Relaxed surfaces of PdSe (P42/m)

Miller indices refer to the conventional cell with roughly a = 6.8 Å, c = 7.0 Å. A slab's termination, or an adsorbate's site, needn't be the most stable one. Unless it was free, the lattice is the bulk crystal's, which may come from another functional.

A (210) slab (48 Pd and 48 Se atoms), relaxed in RPBE:
96
Lattice="14.1285 0 0 0 15.4615 0 0 0 23.5569" pbc="T T F"
Se 2.218 7.311 7.244
Se 11.91 7.311 7.244
Se 4.603 7.361 7.17
Se 9.525 7.361 7.17
Se 1.745 14.126 7.463
Se 12.384 14.126 7.463
Se 5.186 14.244 7.631
Se 8.942 14.244 7.631
Pd 3.494 5.523 8.48
Pd 10.634 5.523 8.48
Pd 0 12.568 8.494
Pd 3.418 0.148 8.728
Pd 10.71 0.148 8.728
Pd 4.892 9.21 8.738
Pd 9.237 9.21 8.738
Pd 3.517 12.74 8.722
Pd 10.611 12.74 8.722
Pd 1.944 9.182 8.797
Pd 12.184 9.182 8.797
Pd 0 15.284 8.967
Pd 7.064 14.993 9.15
Pd 7.064 2.471 9.55
Se 5.385 4.35 9.591
Se 8.743 4.35 9.591
Pd 0 2.583 9.716
Se 1.684 4.425 9.743
Se 12.445 4.425 9.743
Se 5.142 11.349 9.945
Se 8.986 11.349 9.945
Se 1.823 11.353 9.959
Se 12.306 11.353 9.959
Pd 7.064 6.111 10.125
Se 5.196 0.846 10.271
Se 8.933 0.846 10.271
Pd 0 6.179 10.294
Se 1.792 0.921 10.414
Se 12.336 0.921 10.414
Se 5.47 7.897 10.745
Se 8.659 7.897 10.745
Se 1.598 7.945 10.926
Se 12.53 7.945 10.926
Pd 7.064 12.552 11.045
Pd 0 12.495 11.339
Pd 5.009 3.064 11.716
Pd 9.119 3.064 11.716
Pd 3.504 14.858 11.67
Pd 10.625 14.858 11.67
Pd 2.055 3.121 11.841
Pd 12.073 3.121 11.841
Pd 3.532 10.823 11.778
Pd 10.596 10.823 11.778
Pd 3.56 6.788 11.887
Pd 10.568 6.788 11.887
Pd 7.064 9.151 12.218
Pd 0 9.094 12.512
Se 5.466 13.701 12.631
Se 8.663 13.701 12.631
Se 1.594 13.749 12.812
Se 12.534 13.749 12.812
Se 5.272 5.263 13.143
Se 8.857 5.263 13.143
Pd 7.064 0.006 13.263
Se 1.868 5.338 13.286
Se 12.26 5.338 13.286
Pd 0 0.073 13.432
Se 1.922 10.297 13.612
Se 5.242 10.293 13.598
Se 8.887 10.293 13.598
Se 12.207 10.297 13.612
Se 5.381 1.76 13.814
Se 8.748 1.76 13.814
Pd 7.064 3.602 13.841
Se 1.679 1.834 13.966
Se 12.449 1.834 13.966
Pd 0 3.714 14.007
Pd 0 6.653 14.407
Pd 7.064 6.362 14.59
Pd 3.646 6.037 14.829
Pd 10.483 6.037 14.829
Pd 3.547 8.906 14.835
Pd 10.581 8.906 14.835
Pd 2.172 12.436 14.819
Pd 11.956 12.436 14.819
Pd 5.12 12.464 14.759
Pd 9.008 12.464 14.759
Pd 3.57 0.662 15.077
Pd 10.558 0.662 15.077
Pd 7.064 9.078 15.063
Se 1.878 7.402 15.926
Se 12.25 7.402 15.926
Se 5.319 7.52 16.094
Se 8.809 7.52 16.094
Se 4.846 14.335 16.313
Se 9.283 14.335 16.313
Se 2.461 14.285 16.387
Se 11.668 14.285 16.387

A (210) slab with H added as an adsorbate (1 H, 48 Pd and 48 Se atoms), relaxed in RPBE with the first 51 atoms held:
97
Lattice="14.1285 0 0 0 15.4615 0 0 0 23.5569" pbc="T T F"
Se 4.603 7.361 5.92
Se 9.525 7.361 5.92
Se 2.218 7.311 5.994
Se 11.91 7.311 5.994
Se 1.745 14.126 6.213
Se 12.384 14.126 6.213
Se 5.186 14.244 6.381
Se 8.942 14.244 6.381
Pd 3.494 5.523 7.23
Pd 10.634 5.523 7.23
Pd 0 12.568 7.244
Pd 3.418 0.148 7.478
Pd 10.71 0.148 7.478
Pd 1.944 9.182 7.547
Pd 4.892 9.21 7.488
Pd 9.237 9.21 7.488
Pd 12.184 9.182 7.547
Pd 3.517 12.74 7.472
Pd 10.611 12.74 7.472
Pd 0 15.284 7.717
Pd 7.064 14.993 7.9
Pd 7.064 2.471 8.3
Se 5.385 4.35 8.341
Se 8.743 4.35 8.341
Pd 0 2.583 8.466
Se 1.684 4.425 8.493
Se 12.445 4.425 8.493
Se 5.142 11.349 8.695
Se 8.986 11.349 8.695
Se 1.823 11.353 8.709
Se 12.306 11.353 8.709
Pd 7.064 6.111 8.875
Se 5.196 0.846 9.021
Se 8.933 0.846 9.021
Pd 0 6.179 9.044
Se 1.792 0.921 9.164
Se 12.336 0.921 9.164
Se 5.47 7.897 9.495
Se 8.659 7.897 9.495
Se 1.598 7.945 9.676
Se 12.53 7.945 9.676
Pd 7.064 12.552 9.795
Pd 0 12.495 10.089
Pd 3.504 14.858 10.42
Pd 10.625 14.858 10.42
Pd 5.009 3.064 10.466
Pd 9.119 3.064 10.466
Pd 3.532 10.823 10.528
Pd 10.596 10.823 10.528
Pd 2.055 3.121 10.591
Pd 12.073 3.121 10.591
Pd 3.559 6.799 10.654
Pd 10.57 6.799 10.654
Pd 7.064 9.153 10.971
Pd 0 9.1 11.253
Se 5.467 13.717 11.355
Se 8.661 13.717 11.354
Se 1.611 13.725 11.581
Se 12.517 13.725 11.581
Se 5.272 5.257 11.893
Se 8.856 5.258 11.892
Pd 7.064 0.028 11.963
Se 1.87 5.328 12.044
Se 12.257 5.327 12.044
Pd 0 0.041 12.194
Se 1.936 10.273 12.359
Se 5.256 10.286 12.35
Se 8.872 10.287 12.351
Se 12.192 10.272 12.359
Se 5.382 1.765 12.556
Se 8.746 1.765 12.556
Pd 7.064 3.601 12.596
Se 1.693 1.798 12.715
Se 12.435 1.798 12.715
Pd 0 3.675 12.739
Pd 0 6.626 13.169
Pd 7.064 6.327 13.373
Pd 3.652 6.013 13.591
Pd 10.475 6.012 13.59
Pd 3.559 8.88 13.581
Pd 10.568 8.88 13.581
Pd 2.277 12.401 13.566
Pd 11.848 12.4 13.565
Pd 5.328 12.462 13.576
Pd 8.797 12.462 13.576
Pd 3.614 0.62 13.823
Pd 10.514 0.62 13.823
Pd 7.064 9.032 13.819
H 7.063 12.416 13.774
Se 1.884 7.384 14.679
Se 12.244 7.384 14.678
Se 5.316 7.501 14.864
Se 8.812 7.501 14.864
Se 4.975 14.376 15.115
Se 9.151 14.376 15.116
Se 2.603 14.212 15.162
Se 11.523 14.211 15.162

A (210) slab with H added as an adsorbate (1 H, 48 Pd and 48 Se atoms), relaxed in RPBE with the first 51 atoms held:
97
Lattice="14.1285 0 0 0 15.4615 0 0 0 23.5569" pbc="T T F"
Se 4.603 7.361 5.92
Se 9.525 7.361 5.92
Se 2.218 7.311 5.994
Se 11.91 7.311 5.994
Se 1.745 14.126 6.213
Se 12.384 14.126 6.213
Se 5.186 14.244 6.381
Se 8.942 14.244 6.381
Pd 3.494 5.523 7.23
Pd 10.634 5.523 7.23
Pd 0 12.568 7.244
Pd 3.418 0.148 7.478
Pd 10.71 0.148 7.478
Pd 1.944 9.182 7.547
Pd 4.892 9.21 7.488
Pd 9.237 9.21 7.488
Pd 12.184 9.182 7.547
Pd 3.517 12.74 7.472
Pd 10.611 12.74 7.472
Pd 0 15.284 7.717
Pd 7.064 14.993 7.9
Pd 7.064 2.471 8.3
Se 5.385 4.35 8.341
Se 8.743 4.35 8.341
Pd 0 2.583 8.466
Se 1.684 4.425 8.493
Se 12.445 4.425 8.493
Se 5.142 11.349 8.695
Se 8.986 11.349 8.695
Se 1.823 11.353 8.709
Se 12.306 11.353 8.709
Pd 7.064 6.111 8.875
Se 5.196 0.846 9.021
Se 8.933 0.846 9.021
Pd 0 6.179 9.044
Se 1.792 0.921 9.164
Se 12.336 0.921 9.164
Se 5.47 7.897 9.495
Se 8.659 7.897 9.495
Se 1.598 7.945 9.676
Se 12.53 7.945 9.676
Pd 7.064 12.552 9.795
Pd 0 12.495 10.089
Pd 3.504 14.858 10.42
Pd 10.625 14.858 10.42
Pd 5.009 3.064 10.466
Pd 9.119 3.064 10.466
Pd 3.532 10.823 10.528
Pd 10.596 10.823 10.528
Pd 2.055 3.121 10.591
Pd 12.073 3.121 10.591
Pd 10.564 6.765 10.602
Pd 3.552 6.806 10.662
Pd 7.056 9.14 10.985
Pd 14.108 9.111 11.261
Se 5.467 13.705 11.381
Se 8.66 13.71 11.383
Se 1.6 13.738 11.566
Se 12.535 13.75 11.562
Se 5.326 5.272 11.815
Pd 7.064 0.015 12.013
Se 8.94 5.256 11.968
Se 12.363 5.369 11.983
Se 1.944 5.315 12.096
Pd 0.005 0.063 12.18
Se 5.234 10.282 12.349
Se 8.881 10.344 12.313
Se 1.925 10.277 12.367
Se 12.162 10.301 12.396
Se 5.394 1.779 12.572
Se 8.755 1.758 12.566
Pd 7.092 3.616 12.621
Se 1.701 1.808 12.709
Se 12.453 1.832 12.713
Pd 0.04 3.683 12.732
Pd 0.125 6.572 13.248
Pd 7.061 6.385 13.311
Pd 10.615 6.145 13.537
Pd 5.137 12.456 13.509
Pd 9 12.482 13.525
Pd 3.778 5.998 13.592
Pd 3.568 8.888 13.589
Pd 2.191 12.421 13.571
Pd 11.937 12.454 13.574
Pd 10.438 8.982 13.674
Pd 3.593 0.656 13.833
Pd 10.562 0.666 13.834
Pd 7.197 9.102 13.832
Se 2.007 7.318 14.74
Se 12.399 7.649 14.699
Se 8.809 7.412 14.846
Se 5.37 7.584 14.833
Se 2.488 14.272 15.135
Se 4.874 14.329 15.062
Se 11.673 14.298 15.15
Se 9.286 14.35 15.089
H 12.111 6.81 15.905

A (210) slab with CO added as an adsorbate (1 C, 1 O, 48 Pd and 48 Se atoms), relaxed in RPBE with the first 51 atoms held:
98
Lattice="14.1285 0 0 0 15.4615 0 0 0 23.5569" pbc="T T F"
Se 4.603 7.361 5.92
Se 9.525 7.361 5.92
Se 2.218 7.311 5.994
Se 11.91 7.311 5.994
Se 1.745 14.126 6.213
Se 12.384 14.126 6.213
Se 5.186 14.244 6.381
Se 8.942 14.244 6.381
Pd 3.494 5.523 7.23
Pd 10.634 5.523 7.23
Pd 0 12.568 7.244
Pd 3.418 0.148 7.478
Pd 10.71 0.148 7.478
Pd 1.944 9.182 7.547
Pd 4.892 9.21 7.488
Pd 9.237 9.21 7.488
Pd 12.184 9.182 7.547
Pd 3.517 12.74 7.472
Pd 10.611 12.74 7.472
Pd 0 15.284 7.717
Pd 7.064 14.993 7.9
Pd 7.064 2.471 8.3
Se 5.385 4.35 8.341
Se 8.743 4.35 8.341
Pd 0 2.583 8.466
Se 1.684 4.425 8.493
Se 12.445 4.425 8.493
Se 5.142 11.349 8.695
Se 8.986 11.349 8.695
Se 1.823 11.353 8.709
Se 12.306 11.353 8.709
Pd 7.064 6.111 8.875
Se 5.196 0.846 9.021
Se 8.933 0.846 9.021
Pd 0 6.179 9.044
Se 1.792 0.921 9.164
Se 12.336 0.921 9.164
Se 5.47 7.897 9.495
Se 8.659 7.897 9.495
Se 1.598 7.945 9.676
Se 12.53 7.945 9.676
Pd 7.064 12.552 9.795
Pd 0 12.495 10.089
Pd 3.504 14.858 10.42
Pd 10.625 14.858 10.42
Pd 5.009 3.064 10.466
Pd 9.119 3.064 10.466
Pd 3.532 10.823 10.528
Pd 10.596 10.823 10.528
Pd 2.055 3.121 10.591
Pd 12.073 3.121 10.591
Pd 3.562 6.799 10.649
Pd 10.569 6.805 10.657
Pd 7.064 9.152 10.965
Pd 0.01 9.084 11.267
Se 5.465 13.696 11.381
Se 8.666 13.702 11.394
Se 1.59 13.748 11.553
Se 12.511 13.719 11.602
Se 5.265 5.256 11.902
Se 8.847 5.253 11.879
Pd 7.062 0.001 12.013
Se 1.868 5.347 12.037
Se 12.247 5.329 12.038
Pd 14.116 0.066 12.168
Se 5.237 10.287 12.345
Se 8.896 10.273 12.345
Se 1.927 10.289 12.364
Se 12.211 10.259 12.35
Se 5.373 1.753 12.565
Se 8.743 1.759 12.559
Pd 7.055 3.598 12.594
Se 1.673 1.819 12.703
Se 12.465 1.849 12.706
Pd 0.016 3.718 12.742
Pd 14.12 6.632 13.172
Pd 7.065 6.34 13.359
Pd 5.092 12.458 13.503
Pd 9.085 12.453 13.489
Pd 3.641 6.028 13.591
Pd 10.46 5.978 13.592
Pd 10.578 8.846 13.556
Pd 3.549 8.896 13.59
Pd 2.153 12.434 13.567
Pd 3.559 0.656 13.823
Pd 10.584 0.669 13.782
Pd 7.049 9.059 13.811
Pd 12.224 12.393 13.753
Se 12.227 7.347 14.688
Se 1.872 7.395 14.684
Se 8.809 7.512 14.837
Se 5.317 7.506 14.854
Se 2.44 14.285 15.134
Se 4.827 14.326 15.061
Se 9.389 14.311 15.056
Se 11.766 14.456 15.178
C 12.558 11.407 15.383
O 12.834 10.894 16.372

A (210) slab with CO added as an adsorbate (1 C, 1 O, 48 Pd and 48 Se atoms), relaxed in RPBE with the first 51 atoms held:
98
Lattice="14.1285 0 0 0 15.4615 0 0 0 23.5569" pbc="T T F"
Se 4.603 7.361 5.92
Se 9.525 7.361 5.92
Se 2.218 7.311 5.994
Se 11.91 7.311 5.994
Se 1.745 14.126 6.213
Se 12.384 14.126 6.213
Se 5.186 14.244 6.381
Se 8.942 14.244 6.381
Pd 3.494 5.523 7.23
Pd 10.634 5.523 7.23
Pd 0 12.568 7.244
Pd 3.418 0.148 7.478
Pd 10.71 0.148 7.478
Pd 1.944 9.182 7.547
Pd 4.892 9.21 7.488
Pd 9.237 9.21 7.488
Pd 12.184 9.182 7.547
Pd 3.517 12.74 7.472
Pd 10.611 12.74 7.472
Pd 0 15.284 7.717
Pd 7.064 14.993 7.9
Pd 7.064 2.471 8.3
Se 5.385 4.35 8.341
Se 8.743 4.35 8.341
Pd 0 2.583 8.466
Se 1.684 4.425 8.493
Se 12.445 4.425 8.493
Se 5.142 11.349 8.695
Se 8.986 11.349 8.695
Se 1.823 11.353 8.709
Se 12.306 11.353 8.709
Pd 7.064 6.111 8.875
Se 5.196 0.846 9.021
Se 8.933 0.846 9.021
Pd 0 6.179 9.044
Se 1.792 0.921 9.164
Se 12.336 0.921 9.164
Se 5.47 7.897 9.495
Se 8.659 7.897 9.495
Se 1.598 7.945 9.676
Se 12.53 7.945 9.676
Pd 7.064 12.552 9.795
Pd 0 12.495 10.089
Pd 3.504 14.858 10.42
Pd 10.625 14.858 10.42
Pd 5.009 3.064 10.466
Pd 9.119 3.064 10.466
Pd 3.532 10.823 10.528
Pd 10.596 10.823 10.528
Pd 2.055 3.121 10.591
Pd 12.073 3.121 10.591
Pd 3.557 6.754 10.606
Pd 10.571 6.754 10.607
Pd 7.064 8.992 11.155
Pd 0 9.107 11.253
Se 5.465 13.691 11.388
Se 8.664 13.69 11.388
Se 1.597 13.748 11.567
Se 12.531 13.747 11.567
Pd 7.065 0.013 11.999
Se 1.855 5.328 12.031
Se 5.257 5.331 11.959
Se 8.872 5.331 11.959
Se 12.274 5.328 12.031
Pd 0 0.07 12.188
Se 5.178 10.228 12.282
Se 8.951 10.228 12.283
Se 1.914 10.295 12.354
Se 12.214 10.295 12.354
Se 5.403 1.783 12.556
Se 8.726 1.784 12.556
Pd 7.064 3.663 12.573
Se 1.696 1.821 12.722
Se 12.433 1.822 12.722
Pd 0 3.699 12.719
Pd 0 6.655 13.182
Pd 7.065 6.685 13.17
Pd 5.212 12.368 13.498
Pd 8.917 12.368 13.499
Pd 3.578 6.006 13.641
Pd 10.551 6.006 13.641
Pd 3.52 8.895 13.585
Pd 10.608 8.895 13.585
Pd 2.216 12.421 13.557
Pd 11.913 12.421 13.558
Pd 3.618 0.629 13.797
Pd 10.51 0.629 13.797
Pd 7.063 9.643 14.221
Se 1.848 7.41 14.72
Se 12.281 7.41 14.72
Se 5.279 7.498 14.765
Se 8.85 7.498 14.764
Se 4.94 14.303 15.019
Se 9.19 14.303 15.02
Se 2.561 14.253 15.126
Se 11.569 14.254 15.126
C 7.064 10.63 15.864
O 7.063 11.065 16.933

A (100) slab (16 Pd and 16 Se atoms), relaxed in RPBE with the first 16 atoms held:
32
Lattice="6.9146 0 0 0 7.0642 0 0 0 27.7715" pbc="T T F"
Se 0.622 1.604 5.884
Se 0.622 5.46 5.884
Pd 5.957 0 6.976
Pd 6.715 3.532 7.188
Pd 1.725 0 7.466
Se 5.512 1.891 8.6
Se 5.512 5.173 8.6
Pd 3.654 3.532 8.974
Se 2.123 1.619 9.341
Se 2.123 5.445 9.341
Pd 3.457 0 10.678
Pd 0 1.766 10.678
Pd 0 5.298 10.678
Se 4.788 1.607 12.013
Se 4.788 5.457 12.013
Pd 3.241 3.532 12.467
Se 1.356 1.893 12.828
Se 1.356 5.171 12.828
Pd 5.067 0 13.91
Pd 0.042 3.532 14.147
Pd 1.788 0 14.475
Se 5.472 1.948 15.339
Se 5.472 5.117 15.339
Pd 3.586 3.532 15.679
Se 2.031 1.662 16.433
Se 2.031 5.402 16.433
Pd 6.677 2.01 17.489
Pd 6.677 5.054 17.489
Pd 3.366 0 17.853
Pd 3.203 3.532 18.381
Se 4.745 1.757 18.945
Se 4.745 5.307 18.945

A (100) slab with H added as an adsorbate (1 H, 16 Pd and 16 Se atoms), relaxed in RPBE with the first 16 atoms held:
33
Lattice="6.9146 0 0 0 7.0642 0 0 0 27.7715" pbc="T T F"
Se 4.911 1.577 6.253
Se 4.911 5.487 6.253
Pd 3.566 3.532 6.705
Pd 3.38 0 7.446
Pd 6.835 1.587 7.75
Pd 6.835 5.477 7.75
Se 2.123 1.586 8.948
Se 2.123 5.479 8.948
Pd 3.673 3.532 9.468
Se 5.579 1.925 9.806
Se 5.579 5.139 9.806
Pd 1.789 0 10.921
Pd 0 3.532 11.136
Pd 5.125 0 11.352
Se 1.335 1.925 12.467
Se 1.335 5.139 12.467
Pd 3.241 3.531 12.782
Se 4.788 1.617 13.27
Se 4.79 5.447 13.257
Pd 0.008 1.795 14.601
Pd 6.914 5.224 14.586
Pd 3.457 7.055 14.596
Se 2.103 1.579 15.949
Se 2.141 5.416 15.901
Pd 3.638 3.493 16.318
Se 5.586 1.956 16.73
Se 5.543 5.092 16.679
Pd 1.755 7.009 17.824
Pd 6.822 3.538 18.136
Pd 5.931 7.029 18.137
Se 0.533 1.482 19.383
Se 1.461 5.106 19.416
H 0.574 5.697 20.459

A (100) slab with H added as an adsorbate (1 H, 16 Pd and 16 Se atoms), relaxed in RPBE with the first 16 atoms held:
33
Lattice="6.9146 0 0 0 7.0642 0 0 0 27.7715" pbc="T T F"
Se 0.622 1.604 5.884
Se 0.622 5.46 5.884
Pd 5.957 0 6.976
Pd 6.715 3.532 7.188
Pd 1.725 0 7.466
Se 5.512 1.891 8.6
Se 5.512 5.173 8.6
Pd 3.654 3.532 8.974
Se 2.123 1.619 9.341
Se 2.123 5.445 9.341
Pd 3.457 0 10.678
Pd 0 1.766 10.678
Pd 0 5.298 10.678
Se 4.788 1.607 12.013
Se 4.788 5.457 12.013
Pd 3.241 3.532 12.467
Se 1.36 1.89 12.832
Se 1.36 5.174 12.832
Pd 5.048 0 13.906
Pd 0.042 3.532 14.138
Pd 1.807 0 14.489
Se 5.494 1.934 15.334
Se 5.494 5.131 15.334
Pd 3.62 3.532 15.689
Se 2.104 1.637 16.447
Se 2.104 5.427 16.447
Pd 6.753 1.878 17.554
Pd 6.753 5.187 17.554
Pd 3.46 0 17.878
H 0.061 3.532 17.875
Pd 3.332 3.532 18.436
Se 4.806 1.725 19.046
Se 4.806 5.339 19.046

A (100) slab (16 Pd and 16 Se atoms), relaxed in RPBE with the first 16 atoms held:
32
Lattice="6.9146 0 0 0 7.0642 0 0 0 27.7715" pbc="T T F"
Se 4.911 1.577 6.253
Se 4.911 5.487 6.253
Pd 3.566 3.532 6.705
Pd 3.38 0 7.446
Pd 6.835 1.587 7.75
Pd 6.835 5.477 7.75
Se 2.123 1.586 8.948
Se 2.123 5.479 8.948
Pd 3.673 3.532 9.468
Se 5.579 1.925 9.806
Se 5.579 5.139 9.806
Pd 1.789 0 10.921
Pd 0 3.532 11.136
Pd 5.125 0 11.352
Se 1.335 1.925 12.467
Se 1.335 5.139 12.467
Pd 3.245 3.532 12.756
Se 4.778 1.609 13.26
Se 4.778 5.455 13.262
Pd 3.433 0 14.604
Pd 6.913 1.79 14.589
Pd 6.913 5.271 14.589
Se 2.111 1.626 15.935
Se 2.113 5.436 15.935
Pd 3.649 3.531 16.303
Se 5.503 1.884 16.664
Se 5.512 5.166 16.669
Pd 1.718 7.06 17.807
Pd 6.706 3.523 18.083
Pd 5.954 7.061 18.29
Se 0.611 1.6 19.389
Se 0.614 5.452 19.382

A (100) slab with CO added as an adsorbate (1 C, 1 O, 16 Pd and 16 Se atoms), relaxed in RPBE with the first 16 atoms held:
34
Lattice="6.9146 0 0 0 7.0642 0 0 0 27.7715" pbc="T T F"
Se 0.622 1.604 5.884
Se 0.622 5.46 5.884
Pd 5.957 0 6.976
Pd 6.715 3.532 7.188
Pd 1.725 0 7.466
Se 5.512 1.891 8.6
Se 5.512 5.173 8.6
Pd 3.654 3.532 8.974
Se 2.123 1.619 9.341
Se 2.123 5.445 9.341
Pd 3.457 0 10.678
Pd 0 1.766 10.678
Pd 0 5.298 10.678
Se 4.788 1.607 12.013
Se 4.788 5.457 12.013
Pd 3.241 3.532 12.467
Se 1.342 1.91 12.814
Se 1.354 5.162 12.819
Pd 5.114 7.06 13.906
Pd 0.038 3.54 14.159
Pd 1.803 0.016 14.417
Se 5.513 1.929 15.402
Se 5.537 5.147 15.399
Pd 3.565 3.511 15.613
Se 2.035 1.619 16.329
Se 2.122 5.489 16.364
Pd 6.815 5.583 17.496
Pd 6.7 1.908 17.627
Pd 3.446 0.136 17.814
Pd 3.629 4.267 18.191
Se 4.515 2.124 18.95
Se 5.061 5.918 19.156
C 0.616 2.043 19.364
O 1.002 2.127 20.442

A (100) slab with CO added as an adsorbate (1 C, 1 O, 16 Pd and 16 Se atoms), relaxed in RPBE with the first 16 atoms held:
34
Lattice="6.9146 0 0 0 7.0642 0 0 0 27.7715" pbc="T T F"
Se 4.911 1.577 6.253
Se 4.911 5.487 6.253
Pd 3.566 3.532 6.705
Pd 3.38 0 7.446
Pd 6.835 1.587 7.75
Pd 6.835 5.477 7.75
Se 2.123 1.586 8.948
Se 2.123 5.479 8.948
Pd 3.673 3.532 9.468
Se 5.579 1.925 9.806
Se 5.579 5.139 9.806
Pd 1.789 0 10.921
Pd 0 3.532 11.136
Pd 5.125 0 11.352
Se 1.335 1.925 12.467
Se 1.335 5.139 12.467
Pd 3.24 3.532 12.767
Se 4.79 1.621 13.259
Se 4.79 5.443 13.259
Pd 3.465 0 14.592
Pd 6.913 1.822 14.593
Pd 6.913 5.242 14.593
Se 2.127 1.625 15.91
Se 2.127 5.439 15.91
Pd 3.665 3.532 16.338
Se 5.537 1.914 16.706
Se 5.537 5.15 16.706
Pd 1.649 0 17.773
Pd 6.786 3.532 18.093
Pd 5.962 0 18.535
Se 0.777 1.668 19.403
Se 0.777 5.396 19.403
C 4.51 0 19.888
O 4.008 0 20.923

A (100) slab with CO added as an adsorbate (1 C, 1 O, 16 Pd and 16 Se atoms), relaxed in RPBE with the first 16 atoms held:
34
Lattice="6.9146 0 0 0 7.0642 0 0 0 27.7715" pbc="T T F"
Se 0.622 1.604 5.884
Se 0.622 5.46 5.884
Pd 5.957 0 6.976
Pd 6.715 3.532 7.188
Pd 1.725 0 7.466
Se 5.512 1.891 8.6
Se 5.512 5.173 8.6
Pd 3.654 3.532 8.974
Se 2.123 1.619 9.341
Se 2.123 5.445 9.341
Pd 3.457 0 10.678
Pd 0 1.766 10.678
Pd 0 5.298 10.678
Se 4.788 1.607 12.013
Se 4.788 5.457 12.013
Pd 3.241 3.532 12.467
Se 1.35 1.907 12.811
Se 1.35 5.158 12.811
Pd 5.061 0 13.92
Pd 0.016 3.532 14.116
Pd 1.809 0 14.411
Se 5.508 1.977 15.395
Se 5.508 5.087 15.395
Pd 3.483 3.532 15.527
Se 2.136 1.557 16.326
Se 2.136 5.507 16.326
Pd 5.264 3.532 17.569
Pd 3.569 0 17.696
Pd 6.902 1.353 17.712
Pd 6.902 5.711 17.712
C 0.693 0 19.072
Se 4.828 1.661 19.054
Se 4.828 5.404 19.054
O 1.119 0 20.16

A (100) slab (16 Pd and 16 Se atoms), relaxed in RPBE with the first 16 atoms held:
32
Lattice="6.9146 0 0 0 7.0642 0 0 0 27.7715" pbc="T T F"
Se 0.622 1.604 5.884
Se 0.622 5.46 5.884
Pd 5.957 0 6.976
Pd 6.715 3.532 7.188
Pd 1.725 0 7.466
Se 5.512 1.891 8.6
Se 5.512 5.173 8.6
Pd 3.654 3.532 8.974
Se 2.123 1.619 9.341
Se 2.123 5.445 9.341
Pd 3.457 0 10.678
Pd 0 1.766 10.678
Pd 0 5.298 10.678
Se 4.788 1.607 12.013
Se 4.788 5.457 12.013
Pd 3.241 3.532 12.467
Se 1.35 1.908 12.819
Se 1.364 5.17 12.818
Pd 5.07 7.063 13.916
Pd 0.043 3.545 14.152
Pd 1.846 0.01 14.425
Se 5.488 1.954 15.358
Se 5.51 5.135 15.39
Pd 3.604 3.531 15.764
Se 2.03 1.608 16.368
Se 2.091 5.47 16.368
Pd 6.681 1.684 17.468
Pd 6.769 5.553 17.468
Pd 3.313 0.033 17.861
Pd 3.488 3.839 18.493
Se 4.738 1.798 18.954
Se 4.942 5.666 19.044
